Relaxed point defects in Y2Se2S (Pnma)

Each is one defect in a periodic cell, named by the atoms that it adds and removes. Nearby atoms may have rearranged, and its site needn't be the most stable one. Unless it was free, the lattice is the bulk crystal's, which may come from another functional.

One S vacancy (S15Se32Y32, charge +2), relaxed in r2SCAN+rVV10:
79
Lattice="7.5632 -7.9055 0 7.5632 7.9055 0 0 0 15.612" pbc="T T T"
Y 5.615 -4.928 0.666
Y 13.178 -1.005 0.664
Y 5.618 -0.991 0.751
Y 5.62 2.966 0.751
Se 8.479 -4.919 1.124
Se 8.51 -0.988 1.108
Se 8.508 2.962 1.11
Se 8.48 6.893 1.122
Se 11.475 0.987 1.606
Se 3.863 -2.976 1.66
Se 11.426 -2.958 1.659
Se 3.885 0.988 1.778
Y 8.564 -2.963 3.311
Y 8.549 0.986 3.303
Y 8.565 4.932 3.31
S 6.361 -4.947 3.401
S 6.381 -0.995 3.426
S 13.926 -0.982 3.399
Y 0.98 0.986 3.357
S 6.38 2.97 3.428
S 10.155 -4.934 4.418
S 2.59 -0.997 4.417
S 10.159 -0.976 4.382
S 10.161 2.95 4.381
Y 4.791 -2.97 4.52
Y 12.351 0.988 4.514
Y 4.791 4.949 4.518
Y 4.819 0.988 4.588
Se 7.603 -2.977 6.139
Se 7.581 0.988 6.11
Se 7.605 4.954 6.138
Se 7.607 -6.917 6.155
Se 4.691 -0.987 6.745
Se 12.272 -0.983 6.706
Se 4.694 2.96 6.747
Se 12.273 2.956 6.709
Y 9.362 -4.945 7.1
Y 1.799 -0.985 7.1
Y 9.352 -0.975 7.061
Y 9.353 2.95 7.061
Y 5.793 -2.98 8.504
Y 13.307 0.983 8.532
Y 5.793 4.961 8.505
Y 5.75 0.983 8.552
Se 10.426 -2.93 8.867
Se 10.406 0.989 8.87
Se 10.425 4.905 8.868
Se 2.795 0.989 8.998
Se 7.522 -0.989 9.503
Se 7.518 2.962 9.5
Se 7.525 -4.991 9.636
Se 7.528 6.966 9.638
Y 10.363 -4.805 11.02
Y 2.808 -1.129 11.02
Y 10.257 -0.95 11.043
Y 10.256 2.925 11.045
S 4.916 -2.877 11.177
S 4.949 0.986 11.217
S 12.47 0.989 11.207
S 4.915 4.846 11.176
S 8.729 -2.952 12.203
S 8.725 0.986 12.22
S 8.728 4.93 12.203
Y 6.355 -4.804 12.311
Y 13.913 -1.129 12.31
Y 6.548 -0.941 12.327
Y 6.549 2.914 12.325
Se 3.617 -0.927 13.832
Se 3.619 2.9 13.828
Se 11.32 -0.983 13.894
Se 11.324 2.958 13.893
Se 7.073 -6.92 14.119
Se 6.617 -2.91 14.505
Se 6.623 0.986 14.532
Se 6.616 4.881 14.504
Y 9.534 -2.973 14.885
Y 9.557 0.99 14.917
Y 9.533 4.941 14.884
Y 2.161 0.988 15.197

One Se vacancy (S16Se31Y32, charge +2), relaxed in r2SCAN+rVV10:
79
Lattice="7.5632 -7.9055 0 7.5632 7.9055 0 0 0 15.612" pbc="T T T"
Y 5.646 -4.961 0.7
Y 13.211 -0.975 0.699
Y 5.485 -1.127 0.77
Y 5.483 3.095 0.773
Se 8.376 -0.87 0.935
Se 8.375 2.839 0.938
Se 8.529 -4.942 1.096
Se 0.966 -0.994 1.096
Se 3.921 0.983 1.64
Se 3.794 -3.064 1.7
Se 11.356 -2.871 1.699
Se 11.451 0.983 1.702
Y 8.561 -2.968 3.288
Y 0.989 0.984 3.319
Y 8.54 0.983 3.256
Y 8.561 4.935 3.288
S 6.385 -4.941 3.398
S 6.368 -1.028 3.397
S 13.948 -0.994 3.398
S 6.367 2.998 3.399
S 10.157 -4.946 4.383
S 2.593 -0.991 4.383
S 10.126 -0.977 4.368
S 10.128 2.945 4.367
Y 4.787 -2.981 4.54
Y 4.805 0.985 4.534
Y 12.361 0.987 4.529
Y 4.787 4.954 4.54
Se 7.599 -6.92 6.12
Se 7.603 -2.975 6.106
Se 7.586 0.986 6.105
Se 7.601 4.946 6.105
Se 4.695 -0.994 6.709
Se 12.234 -0.972 6.704
Se 12.234 2.943 6.704
Se 4.696 2.963 6.711
Y 9.355 -4.945 7.09
Y 1.79 -0.99 7.089
Y 9.341 -0.992 7.078
Y 9.342 2.963 7.077
Y 5.756 -2.987 8.493
Y 5.765 0.982 8.518
Y 13.302 0.985 8.538
Y 5.755 4.958 8.495
Se 2.851 -2.975 8.901
Se 10.413 -2.956 8.901
Se 2.885 0.985 8.913
Se 10.362 0.985 8.956
Se 7.515 -4.956 9.494
Se 7.515 -1.003 9.508
Se 7.516 2.972 9.505
Se 7.514 6.928 9.494
Y 10.342 -4.955 11.064
Y 2.777 -0.981 11.063
Y 10.291 -0.993 11.112
Y 10.297 2.965 11.108
S 4.95 -3.027 11.181
S 12.499 0.983 11.223
S 4.949 4.996 11.18
S 4.999 0.986 11.268
S 8.777 -3.006 12.21
Y 6.531 -1.115 12.2
S 1.229 0.984 12.214
Y 6.531 3.085 12.198
S 8.78 4.974 12.211
Y 6.564 -4.978 12.311
Y 14.128 -0.96 12.311
S 8.478 0.982 12.555
Se 11.364 -1.037 13.887
Se 3.866 -0.95 13.941
Se 3.864 2.915 13.943
Se 11.362 3.009 13.885
Se 6.689 -6.922 14.509
Se 6.67 -2.961 14.494
Se 6.671 4.926 14.495
Y 9.562 -2.966 14.893
Y 2.032 0.983 14.905
Y 9.563 4.932 14.895
Y 9.832 0.986 14.97

One Y vacancy (S16Se32Y31, charge -3), relaxed in r2SCAN+rVV10:
79
Lattice="7.5632 -7.9055 0 7.5632 7.9055 0 0 0 15.612" pbc="T T T"
Y 5.587 -0.977 0.718
Y 5.587 2.952 0.718
Y 5.647 -4.93 0.759
Y 13.21 -1.001 0.758
Se 8.505 -4.894 1.092
Se 8.489 -0.977 1.111
Se 8.49 2.951 1.111
Se 8.504 6.871 1.09
Se 3.845 -2.962 1.622
Se 11.409 -2.969 1.621
Se 3.862 0.987 1.634
Se 11.448 0.986 1.682
Y 8.542 -3.058 3.295
Y 8.545 0.984 3.331
Y 8.542 5.032 3.295
S 6.306 -4.791 3.417
S 13.866 -1.138 3.416
S 6.331 -0.944 3.42
S 6.334 2.918 3.419
S 10.171 -4.844 4.413
S 2.609 -1.086 4.413
S 10.132 -0.985 4.383
Y 4.608 0.991 4.433
S 10.127 2.959 4.384
Y 4.714 -2.917 4.508
Y 12.541 0.99 4.452
Y 4.715 4.892 4.508
Se 7.59 -6.917 6.169
Se 7.609 -2.95 6.161
Se 7.643 0.989 6.158
Se 7.609 4.923 6.161
Se 12.269 -0.997 6.695
Se 4.714 -0.948 6.725
Se 4.712 2.92 6.726
Se 12.268 2.97 6.696
Y 9.356 -4.961 7.045
Y 1.793 -0.97 7.045
Y 9.389 -0.986 7.069
Y 9.391 2.96 7.07
Y 5.763 -2.958 8.496
Y 5.769 0.987 8.521
Y 13.377 0.988 8.484
Y 5.762 4.93 8.495
Se 2.865 -2.954 8.898
Se 10.428 -2.976 8.898
Se 2.859 0.987 8.923
Se 10.454 0.988 8.903
Se 7.51 -4.923 9.531
Se 7.525 -0.99 9.512
Se 7.526 2.963 9.51
Se 7.508 6.895 9.53
Y 10.319 -4.952 11.097
Y 2.755 -0.983 11.099
Y 10.341 -0.99 11.088
Y 10.343 2.964 11.087
S 4.974 -2.961 11.202
S 4.98 0.985 11.209
S 12.554 0.987 11.208
S 4.972 4.937 11.201
S 8.764 -2.961 12.202
S 1.187 0.987 12.232
S 8.776 0.989 12.203
S 8.762 4.932 12.202
Y 6.547 -4.941 12.341
Y 6.548 -0.989 12.329
Y 14.111 -0.989 12.34
Y 6.546 2.965 12.326
Se 3.717 -0.967 13.903
Se 11.301 -0.994 13.906
Se 3.718 2.942 13.902
Se 11.3 2.966 13.908
Se 6.637 -6.919 14.521
Se 6.635 -2.942 14.485
Se 6.669 0.988 14.49
Se 6.634 4.915 14.485
Y 9.531 -2.983 14.918
Y 9.568 0.985 14.914
Y 9.53 4.958 14.917
Y 1.947 0.989 15.017

One Y vacancy (S16Se32Y31, charge -2, atomic moments summing to 0.7 μB), relaxed in r2SCAN+rVV10:
79
Lattice="7.5632 -7.9055 0 7.5632 7.9055 0 0 0 15.612" pbc="T T T"
Y 5.585 -0.977 0.72
Y 5.586 2.955 0.718
Y 5.616 -4.924 0.767
Y 13.183 -1.001 0.764
Se 8.515 -4.902 1.056
Se 8.486 -0.986 1.102
Se 8.484 2.958 1.105
Se 8.516 6.881 1.062
Se 3.821 -2.953 1.635
Se 11.385 -2.976 1.633
Se 3.848 0.989 1.632
Se 11.433 0.987 1.692
Y 8.532 -3.043 3.313
Y 8.541 0.986 3.339
Y 8.532 5.012 3.313
S 6.304 -4.787 3.401
S 13.865 -1.151 3.399
S 6.332 -0.935 3.416
S 6.325 2.91 3.417
S 10.162 -4.855 4.394
S 2.598 -1.083 4.401
S 10.126 -0.99 4.382
Y 4.599 0.988 4.442
S 10.13 2.961 4.383
Y 4.712 -2.912 4.508
Y 12.546 0.986 4.461
Y 4.706 4.89 4.511
Se 7.587 -6.924 6.168
Se 7.603 -2.945 6.157
Se 7.638 0.984 6.159
Se 7.605 4.916 6.161
Se 12.265 -0.998 6.69
Se 4.705 -0.947 6.715
Se 4.703 2.925 6.716
Se 12.268 2.973 6.692
Y 9.344 -4.953 7.044
Y 1.783 -0.978 7.05
Y 9.385 -0.991 7.075
Y 9.389 2.961 7.074
Y 5.765 -2.957 8.496
Y 5.768 0.984 8.518
Y 13.376 0.983 8.482
Y 5.765 4.936 8.496
Se 2.869 -2.958 8.905
Se 10.435 -2.981 8.903
Se 2.857 0.987 8.919
Se 10.455 0.984 8.907
Se 7.513 -4.923 9.525
Se 7.526 -0.988 9.508
Se 7.522 2.965 9.509
Se 7.516 6.9 9.529
Y 10.321 -4.948 11.093
Y 2.762 -0.984 11.093
Y 10.347 -0.993 11.083
Y 10.344 2.961 11.086
S 4.98 -2.961 11.206
S 4.982 0.991 11.21
S 12.555 0.992 11.21
S 4.979 4.938 11.209
S 8.763 -2.955 12.211
S 1.188 0.985 12.245
S 8.781 0.986 12.209
S 8.762 4.933 12.211
Y 6.552 -4.942 12.329
Y 6.555 -0.983 12.321
Y 14.113 -0.986 12.328
Y 6.557 2.963 12.323
Se 3.744 -0.984 13.898
Se 11.321 -0.979 13.909
Se 3.747 2.955 13.897
Se 11.321 2.958 13.909
Se 6.625 -6.913 14.543
Se 6.633 -2.959 14.507
Se 6.674 0.986 14.503
Se 6.638 4.937 14.508
Y 9.56 -2.967 14.91
Y 9.573 0.989 14.922
Y 9.555 4.938 14.915
Y 1.985 0.988 15.001

One interstitial S atom (S17Se32Y32, charge -2), relaxed in r2SCAN+rVV10:
81
Lattice="7.5632 -7.9055 0 7.5632 7.9055 0 0 0 15.612" pbc="T T T"
Y 5.55 -4.97 0.713
Y 5.552 -0.961 0.713
Y 13.128 -1.009 0.777
Y 5.566 2.984 0.777
Se 0.971 -0.919 1.041
Se 8.535 2.895 1.041
Se 8.408 -4.964 1.075
Se 8.41 -0.965 1.074
Se 3.841 -2.965 1.683
Se 11.109 -2.965 1.657
Se 3.785 0.978 1.655
Se 11.347 0.997 1.656
S 6.472 4.942 2.207
Y 8.827 4.939 3.193
Y 8.525 -6.865 3.274
Y 8.552 -2.967 3.264
Y 8.527 0.934 3.274
S 6.351 -4.852 3.426
S 6.353 -1.079 3.425
S 13.913 -0.467 3.461
S 6.351 2.442 3.458
Y 4.911 4.943 4.291
S 10.152 -4.928 4.402
S 2.585 -0.956 4.419
S 10.153 -1.004 4.402
S 10.15 2.933 4.418
Y 4.816 -2.963 4.563
Y 4.682 0.884 4.559
Y 12.244 1.093 4.562
Se 7.629 4.941 6.023
Se 7.661 -6.868 6.201
Se 7.627 -2.964 6.162
Se 7.662 0.939 6.2
Se 12.299 -0.98 6.677
Se 4.737 2.955 6.675
Se 4.696 -1.018 6.758
Se 12.259 2.993 6.759
Y 9.415 -4.923 7.088
Y 1.778 -0.99 7.104
Y 9.414 -1.007 7.089
Y 9.342 2.966 7.105
Y 5.786 0.997 8.506
Y 13.349 0.98 8.508
Y 5.754 4.94 8.457
Y 5.793 -2.965 8.551
Se 2.868 -2.963 8.919
Se 10.438 -2.964 8.915
Se 2.885 0.989 8.911
Se 10.448 0.988 8.91
Se 7.526 -4.949 9.524
Se 7.526 -0.981 9.524
Se 7.518 2.985 9.487
Se 7.516 6.897 9.487
Y 10.336 -4.947 11.101
Y 2.78 -0.988 11.093
Y 10.333 -0.985 11.102
Y 10.344 2.962 11.093
S 4.979 -2.965 11.215
S 4.989 0.995 11.209
S 12.55 0.98 11.209
S 4.983 4.94 11.176
S 8.739 -2.965 12.197
S 1.192 0.976 12.191
S 8.754 1 12.191
S 8.776 4.94 12.189
Y 6.545 -4.949 12.34
Y 6.546 -0.981 12.341
Y 14.115 -1.004 12.333
Y 6.552 2.98 12.332
Se 3.729 -0.998 13.901
Se 11.281 -1.016 13.902
Se 3.719 2.991 13.901
Se 11.293 2.974 13.9
Se 6.633 -6.93 14.497
Se 6.611 -2.967 14.509
Se 6.633 0.998 14.496
Se 6.629 4.94 14.452
Y 9.493 -2.966 14.901
Y 1.99 1 14.889
Y 9.553 0.978 14.889
Y 9.506 4.94 14.909

One interstitial Se atom (S16Se33Y32, charge -2), loosely relaxed in r2SCAN+rVV10:
81
Lattice="7.5632 -7.9055 0 7.5632 7.9055 0 0 0 15.612" pbc="T T T"
Y 5.566 -4.977 0.707
Y 5.568 -0.957 0.707
Y 13.109 -0.995 0.746
Y 5.55 2.967 0.748
Se 0.976 -0.941 1.019
Se 8.543 2.915 1.017
Se 8.417 -4.969 1.053
Se 8.416 -0.964 1.051
Se 11.098 -2.968 1.626
Se 3.773 0.964 1.64
Se 11.333 1.009 1.64
Se 3.872 -2.967 1.667
Se 6.465 4.943 2.328
Y 8.532 -2.966 3.234
Y 8.556 0.91 3.248
Y 8.959 4.938 3.178
Y 8.552 -6.85 3.251
S 6.378 -4.829 3.419
S 6.375 -1.104 3.419
S 13.927 -0.351 3.374
S 6.373 2.323 3.366
S 10.159 -4.903 4.4
S 10.165 -1.03 4.4
S 2.615 -0.943 4.423
S 10.177 2.914 4.422
Y 4.756 4.947 4.393
Y 4.86 -2.966 4.58
Y 4.709 0.869 4.556
Y 12.273 1.112 4.564
Se 7.642 4.941 6.013
Se 7.664 -6.874 6.188
Se 7.634 -2.966 6.166
Se 7.665 0.946 6.186
Se 12.306 -0.98 6.673
Se 4.743 2.957 6.667
Se 4.704 -4.91 6.768
Se 4.707 -1.019 6.767
Y 9.411 -4.933 7.09
Y 1.782 -0.994 7.1
Y 9.409 -0.999 7.09
Y 9.345 2.971 7.101
Y 5.797 0.998 8.503
Y 13.358 0.983 8.507
Y 5.777 4.938 8.454
Y 5.803 -2.968 8.552
Se 2.875 -2.961 8.916
Se 10.451 -2.965 8.901
Se 2.895 0.987 8.904
Se 10.456 0.989 8.903
Se 7.539 -4.952 9.519
Se 7.537 -0.979 9.518
Se 7.528 2.983 9.484
Se 7.522 6.899 9.482
Y 10.347 -4.948 11.091
Y 2.788 -0.989 11.09
Y 10.34 -0.985 11.091
Y 10.356 2.964 11.087
S 4.99 -2.963 11.209
S 4.998 0.991 11.199
S 12.559 0.979 11.201
S 4.993 4.939 11.165
S 8.743 -2.969 12.181
S 1.198 0.975 12.181
S 8.762 1.003 12.179
S 8.778 4.938 12.178
Y 6.552 -4.949 12.333
Y 6.557 -0.982 12.336
Y 14.123 -1.008 12.327
Y 6.558 2.979 12.325
Se 3.749 -0.999 13.886
Se 11.286 -1.012 13.884
Se 3.72 2.985 13.887
Se 11.308 2.974 13.886
Se 6.631 4.939 14.446
Se 6.64 -6.931 14.486
Se 6.618 -2.969 14.501
Se 6.641 0.999 14.486
Y 9.497 -2.963 14.884
Y 1.995 0.982 14.877
Y 9.56 0.987 14.876
Y 9.515 4.943 14.888

One interstitial Se atom (S16Se33Y32, charge -1, atomic moments summing to 0.7 μB), loosely relaxed in r2SCAN+rVV10:
81
Lattice="7.5632 -7.9055 0 7.5632 7.9055 0 0 0 15.612" pbc="T T T"
Y 5.577 -4.987 0.692
Y 13.1 -1.025 0.712
Y 5.577 -0.946 0.693
Y 5.538 2.997 0.708
Se 8.427 -4.967 1.046
Se 0.969 -0.98 1.032
Se 8.428 -0.964 1.043
Se 8.534 2.953 1.03
Se 11.131 -2.967 1.626
Se 3.774 0.977 1.636
Se 11.337 0.996 1.636
Se 3.919 -2.966 1.673
Se 6.496 4.937 2.569
Y 8.534 -2.967 3.216
Y 8.576 0.928 3.225
Y 1.009 1.045 3.229
Y 9.072 4.94 3.195
S 13.924 -0.444 3.308
S 6.363 2.415 3.301
S 6.389 -4.87 3.41
S 6.389 -1.063 3.41
S 10.142 -4.908 4.402
S 10.142 -1.023 4.401
S 2.645 -0.91 4.427
S 10.209 2.885 4.426
Y 12.207 -2.961 4.511
Y 4.921 -2.966 4.599
Y 4.74 0.886 4.558
Y 12.302 1.09 4.561
Se 7.653 4.942 6.017
Se 7.62 -2.966 6.142
Se 7.64 0.97 6.15
Se 7.64 -6.898 6.152
Se 12.286 -0.981 6.679
Se 4.725 2.957 6.678
Se 4.708 -4.916 6.768
Se 4.707 -1.016 6.766
Y 9.377 -4.944 7.097
Y 1.781 -1 7.102
Y 9.375 -0.987 7.097
Y 9.344 2.977 7.102
Y 5.788 0.991 8.509
Y 13.351 0.98 8.511
Y 5.78 4.942 8.474
Y 5.792 -2.964 8.558
Se 2.871 -2.964 8.919
Se 10.443 -2.965 8.89
Se 2.882 0.986 8.9
Se 10.444 0.992 8.899
Se 7.532 -4.954 9.51
Se 7.536 -0.978 9.51
Se 7.522 2.977 9.482
Se 7.523 6.903 9.483
Y 10.336 -4.945 11.083
Y 2.784 -0.988 11.088
Y 10.336 -0.988 11.082
Y 10.347 2.961 11.088
S 4.986 -2.966 11.213
S 4.987 0.99 11.198
S 12.549 0.984 11.199
S 4.985 4.938 11.171
S 8.738 -2.966 12.175
S 1.192 0.978 12.184
S 8.756 0.995 12.182
S 8.768 4.94 12.182
Y 6.552 -4.949 12.331
Y 6.552 -0.981 12.33
Y 14.116 -0.999 12.315
Y 6.555 2.974 12.314
Se 3.751 -0.995 13.89
Se 11.282 -1.007 13.886
Se 3.719 2.98 13.886
Se 11.316 2.969 13.889
Se 6.62 -2.966 14.498
Se 6.639 1.018 14.492
Se 14.201 0.953 14.493
Se 6.632 4.94 14.46
Y 9.499 -2.968 14.869
Y 1.99 0.977 14.878
Y 9.555 0.999 14.876
Y 9.534 4.939 14.873

One interstitial Y atom (S16Se32Y33, charge +3), loosely relaxed in r2SCAN+rVV10:
81
Lattice="7.5632 -7.9055 0 7.5632 7.9055 0 0 0 15.612" pbc="T T T"
Y 13.456 -0.988 0.44
Y 5.768 -4.788 0.599
Y 5.769 2.816 0.597
Y 5.49 -0.99 0.71
Se 8.556 -4.893 1.14
Se 8.465 -0.986 1.133
Se 8.554 2.922 1.14
Se 1.006 -0.986 1.163
Se 11.566 -3.26 1.479
Se 11.565 1.287 1.484
Se 3.854 -2.996 1.701
Se 3.855 1.021 1.701
Y 10.865 -0.987 2.296
S 13.599 -0.99 3.289
Y 1.028 1.035 3.291
Y 8.591 4.896 3.29
S 6.329 -4.923 3.411
S 6.297 -0.987 3.427
S 6.327 2.947 3.411
Y 8.302 -3.074 3.481
Y 8.304 1.1 3.48
S 10.138 -4.887 4.424
S 2.533 -0.988 4.403
S 10.138 2.915 4.424
Y 4.705 -2.934 4.568
S 9.941 -0.982 4.589
Y 4.706 0.961 4.57
Y 12.446 1.108 4.721
Y 4.886 4.823 4.725
Se 7.579 -6.923 6.075
Se 7.578 4.949 6.076
Se 7.558 -2.961 6.203
Se 7.556 0.989 6.2
Se 4.665 -0.99 6.719
Se 12.22 -0.989 6.733
Se 4.677 2.919 6.768
Se 12.241 3.008 6.766
Y 9.335 -4.949 7.14
Y 1.775 -0.986 7.116
Y 9.335 2.972 7.141
Y 9.304 -0.986 7.284
Y 13.328 0.988 8.549
Y 5.748 -2.952 8.558
Y 5.747 0.975 8.557
Y 5.762 4.942 8.55
Se 2.852 -2.953 8.91
Se 10.438 -2.987 8.934
Se 2.852 0.978 8.911
Se 10.44 1.012 8.933
Se 7.516 -4.942 9.484
Se 7.52 -0.989 9.524
Se 7.515 2.966 9.484
Se 7.529 6.917 9.457
Y 2.826 -0.987 11.084
Y 10.408 -0.988 11.112
Y 2.824 2.937 11.093
Y 10.389 2.988 11.092
S 4.997 -2.948 11.22
S 5.001 0.976 11.221
S 12.583 0.975 11.225
S 5.018 4.955 11.226
S 8.812 -2.982 12.17
S 1.253 0.974 12.187
S 8.811 1.005 12.17
S 8.82 4.956 12.186
Y 6.664 6.918 12.23
Y 6.61 -4.921 12.258
Y 6.616 -0.988 12.281
Y 6.613 2.951 12.258
Se 3.757 -0.987 13.941
Se 3.799 2.934 13.891
Se 11.363 2.999 13.891
Se 11.344 -0.985 13.966
Se 6.735 -6.848 14.453
Se 6.718 -2.872 14.469
Se 6.717 0.895 14.469
Se 6.738 4.874 14.452
Y 9.59 -3.012 14.812
Y 9.588 1.041 14.812
Y 2.045 0.998 14.894
Y 9.61 4.933 14.894

S in place of one Y atom (S17Se32Y31, charge +3), loosely relaxed in r2SCAN+rVV10:
80
Lattice="7.5632 -7.9055 0 7.5632 7.9055 0 0 0 15.612" pbc="T T T"
Y 5.598 -4.934 0.714
Y 5.56 -0.996 0.729
Y 13.16 -0.994 0.714
Y 5.562 2.971 0.732
Se 8.5 -4.94 1.104
Se 8.481 -1.012 1.067
Se 8.488 2.977 1.059
Se 8.514 6.892 1.098
Se 3.827 -2.973 1.715
Se 11.395 -2.95 1.708
Se 3.818 0.992 1.708
Se 11.391 0.995 1.664
Y 8.603 0.982 3.101
Y 8.571 -2.955 3.286
Y 1.023 0.988 3.281
Y 8.576 4.918 3.292
S 6.372 -4.919 3.409
S 13.943 -0.998 3.402
S 6.399 -0.919 3.464
S 6.399 2.904 3.457
S 10.164 -4.904 4.419
S 2.603 -1.023 4.416
S 10.096 -0.909 4.407
S 10.092 2.871 4.406
Y 4.809 -2.925 4.515
Y 12.34 0.994 4.472
Y 4.801 4.914 4.509
Y 4.745 0.992 4.558
Se 7.603 -6.919 6.095
Se 7.577 -2.902 6.127
Se 7.58 4.874 6.121
Se 7.495 0.99 6.447
Se 4.714 -4.919 6.68
Se 12.285 -1.008 6.68
Se 4.639 -0.853 6.841
Se 4.651 2.834 6.842
Y 9.315 -4.916 7.071
Y 1.748 -1.025 7.069
Y 9.441 -1.008 7.089
Y 9.44 2.978 7.093
Y 5.681 -2.915 8.441
Y 5.678 4.888 8.437
Y 13.336 0.987 8.483
S 6.429 0.988 8.585
Se 10.338 -2.943 8.93
Se 2.604 0.973 8.947
Se 10.458 0.982 8.912
Se 10.342 4.907 8.934
Se 7.493 -4.905 9.481
Se 7.518 -0.875 9.451
Se 7.517 2.849 9.455
Se 7.502 6.887 9.486
Y 10.362 -4.927 11.114
Y 2.804 -1.021 11.119
S 5.003 0.982 11.07
S 5.02 -2.958 11.172
Y 10.442 -0.965 11.152
S 12.591 0.988 11.215
Y 10.443 2.924 11.153
S 5.016 4.929 11.165
S 8.754 -2.907 12.157
S 1.214 0.977 12.205
S 8.767 0.978 12.199
S 8.752 4.862 12.161
Y 6.583 -4.927 12.349
Y 14.146 -0.988 12.34
Y 6.532 -0.971 12.378
Y 6.525 2.943 12.379
Se 3.758 -0.994 13.903
Se 11.335 -0.998 13.923
Se 3.757 2.956 13.894
Se 11.339 2.964 13.925
Se 6.672 -6.915 14.512
Se 6.664 -2.959 14.515
Se 6.636 0.992 14.529
Se 6.649 4.943 14.513
Y 9.563 -2.972 14.881
Y 2.001 0.983 14.918
Y 9.568 0.981 14.871
Y 9.559 4.933 14.878

S in place of one Y atom (S17Se32Y31, charge -1), loosely relaxed in r2SCAN+rVV10:
80
Lattice="7.5632 -7.9055 0 7.5632 7.9055 0 0 0 15.612" pbc="T T T"
Y 5.649 -4.923 0.743
Y 5.613 -0.946 0.717
Y 5.597 2.992 0.685
Y 12.981 -0.962 0.76
Se 8.497 -4.92 1.067
Se 8.489 -0.977 1.093
Se 8.481 2.963 1.1
Se 8.42 6.845 1.112
Se 11.323 -3.021 1.615
Se 3.913 1.025 1.646
Se 3.845 -2.925 1.671
Se 11.353 1.073 1.694
Y 8.568 -3.088 3.281
S 1.217 -0.342 3.304
Y 8.587 0.95 3.29
S 6.34 -4.863 3.4
S 13.597 -1.144 3.354
S 6.386 -0.954 3.415
S 6.352 3.023 3.403
Y 8.419 4.856 3.36
S 10.173 -4.896 4.419
S 10.094 -0.994 4.398
S 10.13 2.979 4.397
Y 4.833 -2.992 4.476
Y 12.162 -3 4.536
S 2.859 -0.883 4.465
Y 12.456 0.991 4.483
Y 4.83 1.086 4.497
Se 7.593 -2.95 6.148
Se 7.613 1.013 6.128
Se 7.643 4.987 6.141
Se 7.589 -6.928 6.171
Se 4.647 -0.978 6.66
Se 12.248 -0.992 6.708
Se 4.728 2.968 6.75
Se 12.26 2.97 6.701
Y 9.357 -4.945 7.041
Y 9.357 -0.979 7.088
Y 9.383 2.986 7.088
Y 1.739 -0.936 7.194
Y 5.766 -2.973 8.504
Y 5.765 1.003 8.517
Y 13.361 0.995 8.491
Y 5.763 4.957 8.521
Se 2.874 -2.952 8.922
Se 10.434 -2.961 8.913
Se 2.873 1.017 8.935
Se 10.443 0.999 8.905
Se 7.512 -4.924 9.52
Se 7.503 -0.982 9.475
Se 7.519 2.977 9.502
Se 7.529 6.917 9.551
Y 10.348 -4.915 11.099
Y 2.78 -0.979 11.123
Y 10.364 -0.98 11.09
Y 10.361 2.966 11.086
S 4.989 -2.945 11.215
S 4.998 1.005 11.214
S 12.561 0.993 11.215
S 5.004 4.974 11.232
S 8.762 -2.945 12.193
S 1.221 1.027 12.243
S 8.782 0.994 12.187
S 8.79 4.918 12.237
Y 6.568 -4.93 12.335
Y 6.577 -0.969 12.312
Y 6.577 2.988 12.322
Y 14.139 -0.946 12.367
Se 11.289 -0.98 13.913
Se 3.719 -0.948 13.936
Se 11.34 2.928 13.912
Se 3.779 3.011 13.898
Se 6.621 -2.929 14.483
Se 6.667 1.018 14.476
Se 6.673 -6.94 14.559
Se 6.731 5.069 14.591
Y 9.504 -2.964 14.906
Y 9.54 0.985 14.901
Y 9.67 4.901 14.921
Y 2.025 1.071 14.974

S in place of one Y atom (S17Se32Y31, charge -3), loosely relaxed in r2SCAN+rVV10:
80
Lattice="7.5632 -7.9055 0 7.5632 7.9055 0 0 0 15.612" pbc="T T T"
Y 5.553 -0.983 0.649
Y 5.642 -4.951 0.75
Y 13.221 -0.999 0.736
Y 5.593 2.946 0.679
Se 8.471 -0.943 1.033
Se 8.495 2.94 1.048
Se 8.526 6.854 1.045
Se 8.527 -4.873 1.115
Se 3.839 -2.987 1.594
Se 11.461 -2.962 1.602
Se 3.915 0.982 1.62
Se 11.43 0.974 1.656
Y 8.335 -2.896 3.159
Y 8.593 4.994 3.218
Y 8.603 1.002 3.266
S 6.296 -4.828 3.408
S 6.338 -1.022 3.363
S 13.968 -1.029 3.381
S 6.385 2.912 3.383
S 10.102 -0.984 4.34
S 2.641 -1.217 4.413
S 10.132 2.941 4.363
Y 4.716 -2.986 4.549
Y 4.823 0.895 4.508
Y 12.51 0.984 4.472
S 2.305 1.735 4.537
Y 4.986 4.98 4.524
S 10.16 -4.125 4.584
Se 7.618 0.946 6.103
Se 7.592 4.913 6.124
Se 7.471 -2.988 6.172
Se 7.384 -7.01 6.308
Se 4.685 -0.977 6.744
Se 12.194 -1.034 6.701
Se 4.714 2.897 6.706
Se 12.193 2.93 6.719
Y 9.261 -5.041 7.016
Y 9.331 -1.074 7.019
Y 1.767 -0.975 7.007
Y 9.342 2.932 7.058
Y 5.72 -2.991 8.499
Y 13.272 0.948 8.541
Y 5.74 0.968 8.509
Y 5.72 4.902 8.479
Se 10.381 -3.035 8.865
Se 10.375 0.935 8.884
Se 2.82 0.962 8.895
Se 10.381 4.937 8.873
Se 7.464 -4.962 9.533
Se 7.489 -1.02 9.498
Se 7.498 2.945 9.482
Se 7.466 6.868 9.533
Y 10.285 -4.974 11.069
Y 2.718 -1.004 11.067
Y 10.304 -1.028 11.056
Y 10.317 2.942 11.059
S 4.933 -2.978 11.192
S 4.951 0.971 11.183
S 12.491 0.965 11.227
S 4.936 4.918 11.177
S 8.744 -2.982 12.19
S 1.171 0.965 12.227
S 8.759 0.97 12.164
S 8.746 4.905 12.172
Y 6.519 -4.959 12.328
Y 6.523 -1.007 12.301
Y 14.084 -1.005 12.321
Y 6.522 2.951 12.295
Se 3.709 -0.971 13.87
Se 11.298 -1.005 13.879
Se 3.71 2.933 13.877
Se 11.305 2.958 13.876
Se 6.66 0.983 14.441
Se 6.644 -6.916 14.515
Se 6.634 -2.969 14.469
Se 6.631 4.913 14.452
Y 9.568 0.986 14.849
Y 9.546 -2.99 14.898
Y 9.531 4.942 14.871
Y 1.958 0.992 15.018
